Relaxed structures from a DFT study of interstitial O in amorphous In-Ga-Zn oxide (In:Ga:Zn = 10:1:1)

They can include metastable forms and reference structures, such as a clean host or a free molecule. Learned potentials proposed many of the starting structures, and made any amorphous part.

A periodic cell (Ga6In60O106Zn6), relaxed in r2SCAN:
178
Lattice="13.3636 0 0 0 13.3636 0 0 0 13.3636" pbc="T T T"
O 0.457 1.783 0.032
In 4.203 12.611 0.002
In 6.362 10.011 0.146
In 4.28 3.304 0.212
In 10.678 3.615 0.321
O 3.409 8.165 0.282
O 1.071 5.988 0.644
In 8.137 6.443 0.63
O 11.112 1.587 0.948
O 4.326 5.502 0.923
O 11.852 6.956 0.941
O 1.434 9.966 0.93
O 2.267 12.981 0.874
In 7.644 3.32 1.096
O 12.568 4.072 1.062
Zn 8.278 12.64 1.187
O 6.734 8.202 1.28
O 4.576 10.644 1.259
O 2.582 3.033 1.38
O 10.176 9.805 1.429
In 12.798 9.84 1.358
In 2.744 6.733 1.654
O 7.911 1.202 1.759
O 5.665 2.884 1.848
O 7.42 11.013 1.753
O 4.697 0.061 1.905
In 12.947 2.152 1.983
O 7.15 5.16 1.982
O 12.416 7.811 2.066
O 10.079 12.76 2.055
In 2.74 1.137 2.315
O 9.614 3.409 2.256
In 13.136 5.657 2.447
In 2.858 10.016 2.405
Zn 5.217 4.687 2.616
O 8.883 7.125 2.65
In 8.297 9.186 2.557
In 9.843 1.337 2.834
Zn 5.546 7.913 2.832
In 6.16 1.069 2.914
O 12.552 11.098 2.935
In 5.593 11.296 2.982
O 3.678 8.148 3.05
O 0.828 1.073 3.249
In 10.504 11.097 3.151
Zn 10.743 7.507 3.253
O 0.482 3.824 3.43
O 1.627 6.359 3.391
O 11.484 5.813 3.748
O 11.64 2.186 3.785
O 5.588 6.207 3.842
O 6.495 9.403 3.842
O 3.625 11.387 3.83
O 1.502 9.378 3.924
In 7.7 5.954 3.953
O 4.088 3.823 4.115
O 9.966 9.141 4.051
O 6.68 12.606 4.056
In 10.559 4.024 4.171
O 3.449 1.072 4.348
In 2.208 4.583 4.361
In 0.254 10.766 4.644
O 8.536 4.257 4.71
O 9.147 1.206 4.891
O 6.123 1.659 4.883
In 0.148 2.299 4.902
Ga 3.046 12.735 4.931
In 2.564 7.896 4.96
O 10.167 11.579 5.116
Ga 4.499 2.481 5.329
O 1.272 12.37 5.435
In 7.678 2.724 5.816
O 3.111 5.985 5.78
In 5.205 5.731 5.903
O 6.977 6.973 5.92
In 6.292 9.014 5.898
Ga 9.592 13.088 5.927
O 12.397 9.857 5.984
O 1.308 3.752 6.117
In 10.257 9.629 6.12
In 6.236 12.8 6.051
O 11.325 3.793 6.165
O 5.82 3.751 6.345
O 0.937 7.433 6.311
O 4.144 8.808 6.266
O 4.073 12.526 6.45
O 13.346 1.402 6.799
O 8.287 9.119 6.85
Ga 12.864 8.328 6.909
O 3.637 2.273 6.989
O 11.135 7.612 7.014
O 6.055 10.791 7.024
O 8.14 12.589 6.95
In 11.177 2.037 7.23
O 10.807 0.03 7.298
O 9.011 5.412 7.384
In 11.149 5.519 7.445
In 1.595 5.681 7.369
In 0.672 12.698 7.389
O 8.837 2.352 7.513
In 3.905 10.568 7.531
O 6.155 0.909 7.58
In 1.597 2.53 7.886
In 8.066 7.152 7.898
O 5.066 5.733 7.986
O 10.298 10.398 8.137
O 1.833 10.871 8.096
In 4.205 0.504 8.209
O 13.1 5.173 8.248
In 8.048 10.805 8.159
In 4.705 3.687 8.302
O 2.077 0.44 8.516
O 13.027 8.805 8.674
In 7.925 0.778 8.753
O 2.601 4.285 8.763
In 8.638 3.952 8.947
O 2.362 6.965 8.931
O 6.508 7.925 9.045
In 4.506 7.373 9.062
O 11.658 2.265 9.21
In 10.956 12.148 9.22
O 12.987 12.535 9.162
O 4.144 12.036 9.264
In 1.558 8.87 9.444
O 3.769 9.325 9.398
O 10.642 4.862 9.479
In 11.12 8.859 9.486
O 8.952 12.434 9.52
O 6.394 3.456 9.576
O 4.134 2.016 9.732
O 9.207 7.995 9.667
O 0.803 2.526 9.945
O 7.016 10.533 9.945
In 12.579 4.112 10.045
In 2.114 11.998 10.017
O 8.071 5.591 10.088
Zn 13.078 0.883 10.169
O 8.805 2.206 10.21
O 6.704 0.215 10.393
In 2.324 5.551 10.606
Ga 10.525 2.011 10.695
In 5.023 10.726 10.655
O 4.42 6.1 10.905
In 9.879 6.242 10.917
O 11.688 7.291 10.908
In 7.445 8.498 10.857
O 1.058 10.389 10.895
O 10.989 10.521 10.878
In 6.369 4.993 11.044
O 11.314 0.367 11.101
In 2.535 1.941 11.071
In 5.812 1.859 11.076
O 1.392 0.148 11.328
In 7.872 12.017 11.319
O 1.58 7.744 11.432
O 0.4 5.12 11.491
O 11.315 3.323 11.719
Zn 12.733 10.804 11.665
O 5.521 8.972 11.825
O 3.34 11.263 11.874
O 2.792 3.845 11.995
O 6.82 6.617 12.293
O 8.238 9.929 12.282
O 4.166 1.297 12.442
In 13.149 7.083 12.419
O 5.992 11.811 12.423
O 6.127 3.434 12.479
In 2.305 9.502 12.47
O 9.421 7.37 12.637
In 10.212 9.3 12.727
In 4.891 7.101 12.781
O 12.371 9.204 12.833
O 9.018 12.841 12.802
Ga 0.878 13.361 13.133
O 8.873 4.509 13.154
O 12.791 12.155 13.172
In 10.985 13.225 13.181
In 1.064 3.921 13.292

A periodic cell (Ga6In60O106Zn6), relaxed in HSE06:
178
Lattice="13.3636 0 0 0 13.3636 0 0 0 13.3636" pbc="T T T"
O 0.448 1.8 0.027
In 6.37 10.014 0.147
In 4.293 3.283 0.198
In 10.684 3.6 0.325
O 3.396 8.147 0.271
O 1.074 5.96 0.645
In 8.119 6.427 0.635
O 2.278 13.004 0.838
O 11.11 1.579 0.947
O 4.316 5.499 0.928
O 11.882 6.954 0.907
O 1.449 9.965 0.945
O 12.569 4.059 1.063
In 7.679 3.31 1.181
Zn 8.311 12.629 1.2
O 2.603 3.001 1.345
O 6.736 8.211 1.288
O 4.582 10.639 1.259
In 12.837 9.786 1.391
O 10.106 9.781 1.464
In 2.74 6.719 1.645
O 7.918 1.189 1.794
O 5.686 2.88 1.831
O 7.406 11.015 1.761
O 4.699 0.075 1.878
In 12.941 2.147 1.977
O 7.154 5.158 2.008
O 12.396 7.773 2.033
O 10.091 12.752 2.095
In 2.744 1.128 2.301
O 9.632 3.375 2.291
In 13.144 5.63 2.445
In 2.877 10.002 2.41
Zn 5.208 4.682 2.612
In 8.28 9.178 2.568
O 8.861 7.123 2.67
Zn 5.542 7.907 2.839
In 6.151 1.061 2.91
In 9.858 1.317 2.857
O 3.668 8.132 3.043
O 12.544 11.03 2.95
In 5.594 11.291 2.974
O 0.832 1.074 3.222
In 10.504 11.076 3.16
Zn 10.726 7.492 3.258
O 0.504 3.815 3.426
O 1.621 6.352 3.377
O 11.482 5.789 3.713
O 11.659 2.189 3.793
O 6.488 9.407 3.848
O 3.626 11.394 3.803
O 5.598 6.2 3.858
O 1.516 9.384 3.928
In 7.693 5.951 3.962
O 4.058 3.817 4.097
O 9.959 9.134 4.072
O 6.615 12.614 4.078
In 10.565 4.016 4.181
O 3.449 1.056 4.334
In 2.202 4.598 4.372
O 8.549 4.281 4.729
In 0.258 10.748 4.655
O 9.155 1.204 4.894
O 6.131 1.707 4.851
In 0.178 2.281 4.878
Ga 3.052 12.722 4.924
In 2.563 7.902 4.961
O 10.183 11.579 5.122
Ga 4.497 2.487 5.309
O 1.277 12.346 5.438
In 7.675 2.74 5.801
O 3.105 5.998 5.772
In 5.198 5.749 5.912
O 6.952 6.999 5.94
In 6.28 9.026 5.895
Ga 9.588 13.085 5.926
O 12.407 9.853 5.995
O 1.31 3.748 6.11
In 10.266 9.633 6.125
In 6.228 12.763 6.072
O 11.283 3.808 6.184
O 4.132 8.842 6.24
O 5.81 3.773 6.333
O 0.955 7.45 6.33
O 4.065 12.505 6.449
O 13.354 1.403 6.77
Ga 12.866 8.324 6.92
O 8.285 9.134 6.858
O 8.137 12.566 6.938
O 3.65 2.271 6.974
O 11.148 7.599 6.974
O 6.046 10.775 7.04
In 11.192 2.047 7.221
O 10.769 0.067 7.309
O 9.005 5.453 7.429
In 1.601 5.696 7.377
In 0.697 12.7 7.387
O 8.793 2.375 7.506
In 11.144 5.53 7.455
In 3.893 10.56 7.54
O 6.15 0.865 7.581
In 1.607 2.53 7.863
In 8.066 7.194 7.891
O 5.005 5.745 7.976
O 10.299 10.398 8.136
O 1.839 10.886 8.116
In 4.2 0.496 8.195
O 13.104 5.187 8.234
In 8.053 10.812 8.163
In 4.708 3.691 8.278
O 2.084 0.449 8.498
In 7.932 0.789 8.744
O 2.605 4.28 8.74
O 13.02 8.786 8.689
In 8.637 3.97 8.945
O 2.348 6.956 8.973
In 4.5 7.362 9.096
O 6.513 7.863 9.097
O 12.962 12.562 9.116
O 11.671 2.305 9.19
In 10.947 12.152 9.209
O 4.148 12.033 9.271
O 3.766 9.311 9.394
O 10.665 4.891 9.479
In 1.54 8.858 9.484
In 11.123 8.892 9.515
O 8.945 12.436 9.511
O 6.376 3.486 9.56
O 4.136 2.012 9.704
O 9.214 8.004 9.67
O 0.817 2.535 9.916
O 7.02 10.531 9.944
In 12.593 4.13 10.028
In 2.13 11.992 10.022
Zn 13.08 0.896 10.135
O 8.825 2.224 10.174
O 8.105 5.544 10.166
O 6.745 0.253 10.409
In 2.337 5.495 10.585
Ga 10.538 2.053 10.67
In 5.028 10.712 10.653
O 4.406 6.094 10.917
In 9.892 6.27 10.906
O 11.68 7.33 10.942
In 7.451 8.506 10.865
O 1.058 10.409 10.901
O 11.004 10.547 10.864
In 2.545 1.938 11.039
In 5.799 1.873 11.049
O 11.308 0.406 11.077
In 6.367 4.993 11.053
O 1.407 0.16 11.302
In 7.871 12.028 11.314
O 0.417 5.129 11.472
O 1.55 7.794 11.462
O 11.309 3.351 11.716
Zn 12.73 10.819 11.692
O 5.534 8.97 11.832
O 3.354 11.249 11.873
O 2.78 3.822 11.983
O 6.797 6.601 12.32
O 8.244 9.919 12.278
O 4.169 1.285 12.406
O 6.083 3.433 12.438
In 13.156 7.079 12.411
O 5.994 11.8 12.409
In 2.307 9.518 12.483
O 9.406 7.353 12.649
In 4.881 7.099 12.779
In 10.193 9.28 12.774
O 9.046 12.789 12.806
O 12.329 9.246 12.873
Ga 0.888 0.027 13.108
O 12.794 12.214 13.145
In 10.992 13.257 13.137
O 8.866 4.47 13.227
In 1.074 3.91 13.291
In 4.212 12.618 13.348

A periodic cell (Ga6In60O106Zn6, charge -1, net moment 1 μB), relaxed in r2SCAN:
178
Lattice="13.3636 0 0 0 13.3636 0 0 0 13.3636" pbc="T T T"
In 4.185 12.616 0.008
O 0.488 1.817 0.052
In 6.346 10.011 0.145
In 4.269 3.322 0.236
O 3.42 8.163 0.247
In 10.704 3.812 0.272
O 0.945 6.098 0.629
In 8.15 6.432 0.65
O 11.088 1.661 0.921
O 4.303 5.526 0.933
O 1.418 9.918 0.932
O 2.253 12.989 0.884
In 7.656 3.317 1.159
O 12.596 4.104 1.165
Zn 8.286 12.634 1.198
O 6.715 8.204 1.284
O 4.563 10.664 1.255
O 2.578 3.086 1.426
O 10.081 9.807 1.443
In 12.874 9.447 1.541
In 2.692 6.765 1.61
O 7.39 11.025 1.748
O 7.901 1.191 1.78
O 4.676 0.085 1.909
O 5.663 2.893 1.868
In 12.909 2.17 1.983
O 7.127 5.178 2.011
O 10.102 12.782 2.038
In 2.718 1.161 2.315
O 9.614 3.445 2.26
O 12.341 7.677 2.322
In 2.85 10.047 2.399
Zn 5.21 4.712 2.628
In 13.094 5.731 2.573
In 8.279 9.189 2.565
O 8.875 7.126 2.666
In 9.848 1.362 2.806
Zn 5.528 7.916 2.833
O 12.576 11.022 2.848
In 6.145 1.07 2.929
O 3.663 8.169 3.02
In 5.589 11.296 2.987
In 10.54 11.092 3.102
O 0.811 1.11 3.247
Zn 10.726 7.508 3.344
O 1.673 6.361 3.387
O 0.468 3.876 3.5
O 11.628 2.174 3.801
O 6.475 9.411 3.849
O 3.625 11.409 3.829
O 11.403 5.772 3.89
O 5.58 6.23 3.866
O 1.508 9.404 3.924
In 7.699 5.966 3.972
O 4.111 3.827 4.131
O 9.898 9.178 4.073
O 6.676 12.608 4.057
In 10.508 3.983 4.217
O 3.43 1.091 4.356
In 2.232 4.583 4.362
In 0.232 10.799 4.598
O 8.483 4.244 4.731
O 9.14 1.23 4.886
O 6.108 1.64 4.909
In 0.137 2.33 4.916
In 2.566 7.897 4.938
Ga 3.045 12.749 4.936
O 10.249 11.64 5.073
Ga 4.495 2.483 5.348
O 1.267 12.376 5.423
In 7.662 2.709 5.846
O 3.127 5.995 5.78
In 5.22 5.739 5.919
O 6.999 6.987 5.937
In 6.296 9.019 5.908
O 12.38 9.835 5.903
Ga 9.609 13.109 5.911
O 1.35 3.748 6.136
In 10.257 9.7 6.102
In 6.237 12.809 6.053
O 11.329 3.778 6.197
O 0.929 7.412 6.279
O 4.144 8.824 6.254
O 5.819 3.751 6.364
O 4.076 12.542 6.453
O 13.355 1.402 6.798
Ga 12.874 8.343 6.867
O 8.302 9.155 6.855
O 8.153 12.587 6.919
O 3.657 2.27 7.012
O 6.054 10.8 7.032
O 11.142 7.639 7.068
In 11.188 2.028 7.246
O 10.794 0.033 7.316
O 9.04 5.436 7.411
In 1.616 5.677 7.363
In 0.685 12.704 7.384
O 8.839 2.368 7.535
In 11.186 5.529 7.461
In 3.906 10.578 7.533
O 6.169 0.903 7.603
In 1.617 2.528 7.893
In 8.126 7.195 7.906
O 5.066 5.74 7.991
O 10.309 10.46 8.127
O 1.851 10.902 8.094
In 4.214 0.507 8.231
O 13.135 5.146 8.244
In 8.048 10.835 8.165
In 4.725 3.697 8.326
O 2.087 0.445 8.513
O 13.067 8.958 8.578
In 7.938 0.801 8.771
O 2.627 4.284 8.777
O 2.381 6.965 8.913
In 8.686 3.978 8.977
O 6.52 7.919 9.027
In 4.518 7.377 9.073
O 11.682 2.223 9.219
O 13.008 12.533 9.159
O 4.138 12.044 9.281
In 10.967 12.176 9.279
In 1.545 8.855 9.439
In 11.131 8.911 9.402
O 3.764 9.327 9.394
O 10.693 4.833 9.478
O 8.941 12.439 9.525
O 6.426 3.49 9.592
O 9.206 8.036 9.686
O 4.144 2.03 9.751
O 0.826 2.514 9.94
O 6.999 10.551 9.942
In 12.604 4.068 10.044
In 2.088 11.991 10.026
Zn 13.094 0.872 10.172
O 8.825 2.211 10.226
O 8.194 5.59 10.191
O 6.709 0.247 10.412
In 2.362 5.55 10.601
O 11.786 7.374 10.633
Ga 10.541 1.989 10.703
In 5.003 10.725 10.663
In 7.445 8.508 10.834
O 4.463 6.097 10.911
O 1.03 10.369 10.908
O 11.012 10.514 10.925
In 10.044 6.251 10.975
O 11.296 0.321 11.073
In 5.809 1.885 11.097
In 2.538 1.963 11.098
In 6.463 5.001 11.091
O 1.407 0.163 11.332
In 7.85 12.029 11.323
O 1.581 7.721 11.395
O 0.446 5.087 11.45
O 11.396 3.224 11.736
O 5.518 8.974 11.813
Zn 12.74 10.734 11.799
O 3.316 11.255 11.883
O 2.787 3.861 12.036
O 6.868 6.673 12.3
In 13.076 7.018 12.265
O 8.211 9.922 12.28
O 5.972 11.814 12.42
O 4.159 1.305 12.463
O 6.085 3.455 12.484
In 2.281 9.477 12.46
O 9.519 7.412 12.735
In 10.201 9.404 12.744
O 11.271 5.844 12.826
In 4.919 7.097 12.786
O 9.03 12.799 12.809
O 12.344 9.058 12.927
Ga 0.87 0.022 13.134
O 12.785 12.215 13.126
O 8.761 4.47 13.165
In 10.987 13.273 13.191
In 1.042 3.982 13.332

A periodic cell (Ga6In60O106Zn6, charge -1, net moment 1 μB), relaxed in HSE06:
178
Lattice="13.3636 0 0 0 13.3636 0 0 0 13.3636" pbc="T T T"
O 0.474 1.824 0.048
In 6.357 10.02 0.146
In 4.28 3.309 0.219
O 3.408 8.148 0.238
In 10.714 3.769 0.277
O 0.947 6.079 0.62
In 8.143 6.427 0.646
O 2.259 13.008 0.848
O 11.089 1.644 0.924
O 4.294 5.526 0.934
O 1.432 9.91 0.95
In 7.694 3.316 1.238
O 12.599 4.09 1.163
Zn 8.31 12.632 1.208
O 6.722 8.22 1.291
O 4.572 10.665 1.258
O 2.595 3.058 1.385
O 10.047 9.806 1.454
In 2.687 6.752 1.6
In 12.902 9.42 1.554
O 7.905 1.183 1.817
O 5.687 2.898 1.848
O 7.385 11.028 1.758
O 4.668 0.118 1.876
In 12.904 2.164 1.978
O 7.139 5.184 2.025
O 10.11 12.775 2.068
In 2.721 1.156 2.297
O 9.631 3.404 2.301
O 12.351 7.662 2.322
In 2.868 10.033 2.404
Zn 5.205 4.71 2.62
In 13.098 5.715 2.569
In 8.274 9.186 2.569
O 8.86 7.131 2.682
In 9.861 1.34 2.833
Zn 5.528 7.91 2.837
In 6.13 1.068 2.921
O 12.573 10.972 2.867
O 3.658 8.155 3.013
In 5.595 11.279 2.985
In 10.546 11.079 3.106
O 0.818 1.116 3.221
Zn 10.724 7.5 3.334
O 1.671 6.354 3.372
O 0.488 3.873 3.501
O 11.648 2.175 3.812
O 3.627 11.417 3.8
O 11.402 5.749 3.853
O 5.596 6.222 3.878
O 1.53 9.413 3.937
O 6.474 9.412 3.854
In 7.699 5.966 3.974
O 4.081 3.822 4.111
O 9.897 9.182 4.082
O 6.608 12.618 4.072
In 10.517 3.977 4.231
O 3.427 1.075 4.342
In 2.226 4.601 4.375
In 0.234 10.777 4.608
O 8.497 4.27 4.748
O 9.147 1.228 4.89
O 6.115 1.683 4.88
In 0.169 2.313 4.891
In 2.565 7.901 4.939
Ga 3.049 12.736 4.926
O 10.26 11.641 5.076
Ga 4.491 2.489 5.327
O 1.272 12.348 5.427
In 7.657 2.729 5.83
O 3.122 6.008 5.774
In 5.215 5.757 5.925
In 6.286 9.03 5.903
O 12.386 9.83 5.917
Ga 9.601 13.106 5.911
O 6.975 7.013 5.954
O 1.352 3.749 6.133
In 10.263 9.71 6.104
In 6.229 12.779 6.069
O 11.282 3.794 6.223
O 4.135 8.853 6.232
O 5.807 3.772 6.349
O 0.943 7.425 6.296
O 4.068 12.521 6.45
O 0 1.404 6.768
Ga 12.875 8.338 6.884
O 8.302 9.168 6.862
O 8.146 12.558 6.902
O 3.668 2.268 6.997
O 6.044 10.785 7.041
O 11.154 7.626 7.056
In 11.208 2.035 7.235
O 10.754 0.069 7.325
In 1.616 5.689 7.37
In 0.709 12.704 7.382
O 8.788 2.388 7.53
O 9.032 5.473 7.457
In 11.177 5.538 7.481
In 3.897 10.57 7.54
O 6.162 0.855 7.605
In 1.628 2.53 7.872
In 8.119 7.229 7.905
O 5.013 5.751 7.98
O 10.311 10.457 8.132
O 1.859 10.917 8.116
In 4.206 0.499 8.217
O 13.135 5.159 8.236
In 8.047 10.839 8.168
In 4.726 3.701 8.301
O 2.09 0.455 8.495
O 13.066 8.936 8.6
In 7.939 0.813 8.767
O 2.631 4.282 8.757
O 2.367 6.958 8.945
In 8.686 3.992 8.979
In 4.511 7.368 9.098
O 6.522 7.859 9.084
O 12.978 12.553 9.111
O 11.696 2.253 9.2
O 4.141 12.042 9.289
In 10.953 12.182 9.269
In 11.128 8.927 9.423
O 3.765 9.316 9.388
O 10.707 4.851 9.488
In 1.536 8.849 9.471
O 8.93 12.441 9.514
O 6.405 3.515 9.575
O 4.142 2.025 9.724
O 9.203 8.037 9.689
O 0.838 2.521 9.914
O 7.002 10.55 9.939
In 12.616 4.081 10.031
In 2.107 11.983 10.035
Zn 13.099 0.878 10.136
O 8.845 2.224 10.191
O 8.217 5.54 10.259
O 6.747 0.284 10.431
In 2.369 5.507 10.583
Ga 10.554 2.013 10.677
O 11.768 7.403 10.667
In 5.01 10.713 10.663
In 7.453 8.517 10.849
O 4.442 6.099 10.919
O 1.034 10.388 10.919
O 11.01 10.51 10.933
O 11.288 0.341 11.047
In 10.04 6.269 10.975
In 5.793 1.898 11.07
In 2.545 1.96 11.07
In 6.445 5.008 11.082
O 1.414 0.17 11.308
In 7.848 12.041 11.321
O 0.458 5.099 11.433
O 1.568 7.764 11.412
O 11.4 3.231 11.73
O 5.531 8.976 11.824
Zn 12.733 10.731 11.814
O 3.33 11.241 11.883
O 2.772 3.843 12.022
In 13.097 7.03 12.248
O 6.841 6.653 12.321
O 8.215 9.928 12.276
O 4.158 1.298 12.428
O 6.043 3.464 12.437
O 5.971 11.81 12.41
In 2.283 9.492 12.476
O 9.506 7.397 12.74
O 11.311 5.809 12.803
In 4.907 7.099 12.782
In 10.187 9.375 12.767
O 9.043 12.78 12.809
O 12.333 9.063 12.955
Ga 0.872 0.041 13.111
O 12.779 12.25 13.104
O 8.783 4.442 13.236
In 10.986 13.29 13.155
In 1.048 3.971 13.329
In 4.19 12.625 13.358

A periodic cell (Ga6In60O106Zn6, charge -2), relaxed in r2SCAN:
178
Lattice="13.3636 0 0 0 13.3636 0 0 0 13.3636" pbc="T T T"
O 0.419 1.901 0.018
In 6.346 10.012 0.139
In 4.276 3.369 0.165
In 10.645 3.613 0.345
O 3.385 8.179 0.291
O 0.949 6.138 0.582
In 8.082 6.44 0.66
O 1.426 10.105 0.792
O 2.292 13.125 0.825
O 4.322 5.537 0.913
O 11.111 1.598 0.968
O 12.509 4.206 1.072
In 7.661 3.303 1.184
O 4.554 10.654 1.209
O 2.56 3.122 1.334
O 6.658 8.184 1.281
Zn 8.316 12.56 1.258
O 9.989 9.813 1.495
In 2.712 6.719 1.621
O 7.923 1.147 1.802
O 5.664 2.857 1.791
In 13.097 9.338 1.756
O 7.33 11.013 1.777
O 4.711 0.045 1.888
In 12.934 2.247 1.984
O 7.108 5.146 2.022
O 12.17 7.553 2.135
O 10.133 12.705 2.093
In 2.762 1.223 2.301
O 9.596 3.363 2.291
In 2.855 9.951 2.279
Zn 5.194 4.675 2.641
In 13.022 5.715 2.592
In 8.246 9.198 2.615
O 8.802 7.119 2.678
In 6.154 1.045 2.92
In 9.846 1.275 2.87
Zn 5.529 7.866 2.882
In 5.507 11.304 2.974
O 3.659 8.118 3.066
O 12.67 10.9 3.071
O 0.839 1.145 3.206
In 10.656 11.015 3.175
O 1.631 6.262 3.33
Zn 10.661 7.471 3.327
O 0.379 3.839 3.449
O 1.228 9.064 3.375
O 3.488 11.377 3.729
O 11.616 2.137 3.799
O 3.982 3.682 3.93
O 11.341 5.745 3.926
O 5.568 6.176 3.908
O 6.442 9.395 3.873
In 7.692 5.918 4.015
O 9.898 9.118 4.122
O 6.597 12.579 4.089
In 10.489 3.933 4.249
O 3.442 1.034 4.313
In 2.177 4.514 4.34
O 8.465 4.163 4.711
In 0.585 10.493 4.762
O 9.12 1.171 4.924
O 6.088 1.667 4.867
In 0.11 2.24 4.905
In 2.355 7.812 4.86
Ga 2.958 12.718 4.886
O 10.139 11.563 5.12
Ga 4.47 2.507 5.28
O 1.181 12.408 5.392
O 3.053 5.933 5.736
In 7.585 2.709 5.871
O 7.184 6.927 5.899
In 6.439 8.971 5.938
O 2.29 9.643 5.864
In 5.183 5.978 6.019
O 12.427 9.746 5.955
Ga 9.553 13.05 5.952
O 1.276 3.678 6.086
O 0.645 7.119 6.087
In 10.306 9.655 6.149
In 6.16 12.716 6.084
O 11.292 3.723 6.217
O 5.716 3.83 6.24
O 3.977 12.497 6.416
O 4.635 8.145 6.633
O 13.274 1.377 6.806
O 3.615 2.258 6.937
Ga 12.82 8.208 6.886
O 8.343 9.15 6.934
O 5.903 10.735 6.963
O 8.087 12.528 6.977
O 11.051 7.589 7.118
In 11.146 1.977 7.269
In 1.55 5.649 7.32
In 3.682 10.44 7.277
O 9.019 5.345 7.416
In 11.146 5.478 7.45
In 0.639 12.691 7.378
O 10.713 13.36 7.372
O 8.783 2.325 7.537
O 6.128 0.892 7.558
In 1.563 2.528 7.874
In 8.162 7.13 7.942
O 5.171 5.667 8.103
In 4.148 0.494 8.166
In 4.709 3.655 8.224
O 13.087 5.112 8.241
O 10.358 10.408 8.212
In 8.102 10.803 8.221
O 1.748 10.968 8.225
O 2.026 0.496 8.482
O 13.053 8.688 8.646
O 2.596 4.294 8.709
In 7.91 0.753 8.755
O 2.366 7.013 8.793
In 4.529 7.498 8.773
In 8.639 3.928 8.99
O 6.571 7.892 9.056
O 11.638 2.272 9.242
O 12.967 12.591 9.175
O 3.754 9.403 9.276
O 4.092 12.138 9.309
In 1.576 8.942 9.383
In 10.976 12.136 9.362
O 6.426 3.45 9.509
O 10.646 4.885 9.527
In 11.167 8.858 9.524
O 8.954 12.417 9.573
O 4.131 2.05 9.684
O 9.24 8.001 9.75
O 0.79 2.563 9.943
O 7.012 10.55 9.957
In 12.574 4.121 10.057
O 8.1 5.586 10.119
In 2.076 12.037 10.058
Zn 13.074 0.913 10.179
O 8.804 2.186 10.239
O 6.712 0.244 10.414
In 2.386 5.612 10.505
In 4.995 10.77 10.568
Ga 10.521 2.016 10.732
In 6.285 5.093 10.902
O 4.42 6.195 10.879
O 11.718 7.293 10.92
In 7.406 8.51 10.858
O 1.016 10.375 10.931
In 5.815 1.92 11.031
In 2.547 2.004 11.043
In 9.887 6.25 10.984
O 11.074 10.451 11.023
O 11.287 0.368 11.13
O 1.392 0.229 11.326
O 1.701 7.764 11.324
O 0.439 5.171 11.428
In 7.85 12.031 11.36
O 11.311 3.336 11.749
O 5.458 9.026 11.802
O 3.341 11.307 11.847
O 2.777 3.91 11.964
Zn 12.793 10.697 11.97
O 6.854 6.685 12.254
In 13.275 7.151 12.28
O 8.243 9.845 12.311
O 4.178 1.345 12.409
O 6.042 3.552 12.364
In 2.361 9.53 12.418
O 5.988 11.816 12.41
In 4.9 7.142 12.766
O 9.624 7.231 12.837
In 10.241 9.248 12.855
O 9.022 12.787 12.856
Ga 0.866 0.108 13.13
O 12.415 9.04 13.078
O 8.822 4.465 13.203
O 12.815 12.272 13.158
In 10.982 13.212 13.229
In 1.031 4.021 13.265
In 4.204 12.655 13.331
